Relaxed surfaces of Mg3O2B2 (R-3m)

Miller indices refer to the conventional cell with roughly a = 3.0 Å, c = 24.7 Å. A slab's termination, or an adsorbate's site, needn't be the most stable one. Unless it was free, the lattice is the bulk crystal's, which may come from another functional.

A (10-17) slab (10 B, 15 Mg and 10 O atoms), relaxed in r2SCAN:
35
Lattice="3.0188 0 0 -1.5094 10.3948 0 0 0 23.4758" pbc="T T F"
B 0 3.544 7.275
O 0 0.047 7.524
Mg 1.509 1.496 7.492
Mg 0 5.982 7.53
O 1.509 7.474 7.501
B 1.509 3.959 7.631
Mg 0 8.946 7.559
B 1.509 4.979 9.281
Mg 0 0.044 9.633
O 1.509 1.539 9.64
Mg 0 3.021 9.63
O 0 8.954 9.63
Mg 1.509 7.428 9.653
B 0 5.458 9.904
B 0 6.477 11.406
O 0 0.05 11.727
Mg 1.509 1.534 11.738
O 0 3.018 11.749
Mg 1.509 4.544 11.713
Mg 0 8.919 11.763
B 1.509 6.987 12.07
B 1.509 8.005 13.571
Mg 0 0.048 13.846
O 1.509 1.529 13.836
Mg 0 3.025 13.843
O 1.509 4.509 13.846
Mg 0 6.035 13.823
B 0 8.485 14.195
B 0 9.504 15.845
Mg 1.509 4.518 15.916
Mg 1.509 7.481 15.946
Mg 1.509 1.572 15.984
O 0 3.021 15.952
O 0 5.989 15.975
B 1.509 9.919 16.201

A (10-14) slab (10 B, 15 Mg and 10 O atoms), relaxed in r2SCAN with the first 13 atoms held:
35
Lattice="3.0188 0 0 0 9.11 0 0 0 26.2578" pbc="T T F"
Mg 1.509 1.933 10.919
B 0 3.875 11.058
B 1.509 4.235 11.852
Mg 0 6.177 11.991
O 1.509 7.665 12.318
Mg 0 0 12.662
O 1.509 1.445 13.007
Mg 0 2.933 13.334
B 1.509 4.875 13.473
B 0 5.235 14.267
Mg 1.509 7.177 14.406
O 0 8.665 14.733
Mg 1.509 1 15.078
Mg 0 4.261 7.22
O 1.509 5.777 7.529
Mg 0 7.182 7.887
O 1.509 8.633 8.203
Mg 0 0.964 8.38
B 1.509 2.964 8.674
B 0 3.238 9.384
Mg 1.509 5.251 9.564
O 0 6.693 9.936
Mg 1.509 8.176 10.254
O 0 0.484 10.622
O 0 2.462 15.393
Mg 1.509 3.895 15.733
B 0 5.862 15.934
B 1.509 6.17 16.708
Mg 0 8.257 16.932
O 1.509 0.556 17.075
Mg 0 1.922 17.417
O 1.509 3.326 17.816
Mg 0 4.673 18.149
B 1.509 6.713 18.5
B 0 6.847 18.894

A (1 0 -1 10) slab (12 B, 18 Mg and 12 O atoms), relaxed in r2SCAN with the first 16 atoms held:
42
Lattice="3.0188 0 0 0 12.1154 0 0 0 25.1552" pbc="T T F"
B 0 1.68 10.73
Mg 0 11.312 10.792
O 1.509 9.817 11.086
Mg 0 8.354 11.346
O 1.509 6.892 11.606
Mg 0 5.397 11.9
B 0 2.913 11.962
B 1.509 3.561 12.547
Mg 1.509 1.077 12.609
O 0 11.698 12.902
Mg 1.509 10.235 13.162
O 0 8.772 13.423
Mg 1.509 7.277 13.716
B 1.509 4.794 13.778
Mg 0 2.958 14.425
B 0 5.441 14.363
Mg 0 7.43 7.192
O 1.509 6.057 7.493
Mg 0 4.623 7.782
O 1.509 3.18 7.99
Mg 0 1.74 8.271
B 0 11.433 8.416
B 1.509 11.933 8.749
Mg 1.509 9.478 8.895
O 0 7.965 9.257
Mg 1.509 6.51 9.554
O 0 5.029 9.821
Mg 1.509 3.549 10.102
B 1.509 1.074 10.153
O 1.509 1.444 14.688
Mg 0 12.091 14.948
O 1.509 10.623 15.196
Mg 0 9.137 15.493
B 0 6.691 15.681
Mg 1.509 4.794 16.249
B 1.509 7.273 16.234
O 0 3.286 16.518
Mg 1.509 1.831 16.732
O 0 0.348 17.019
Mg 1.509 11.045 17.256
B 1.509 8.591 17.662
B 0 8.971 17.858
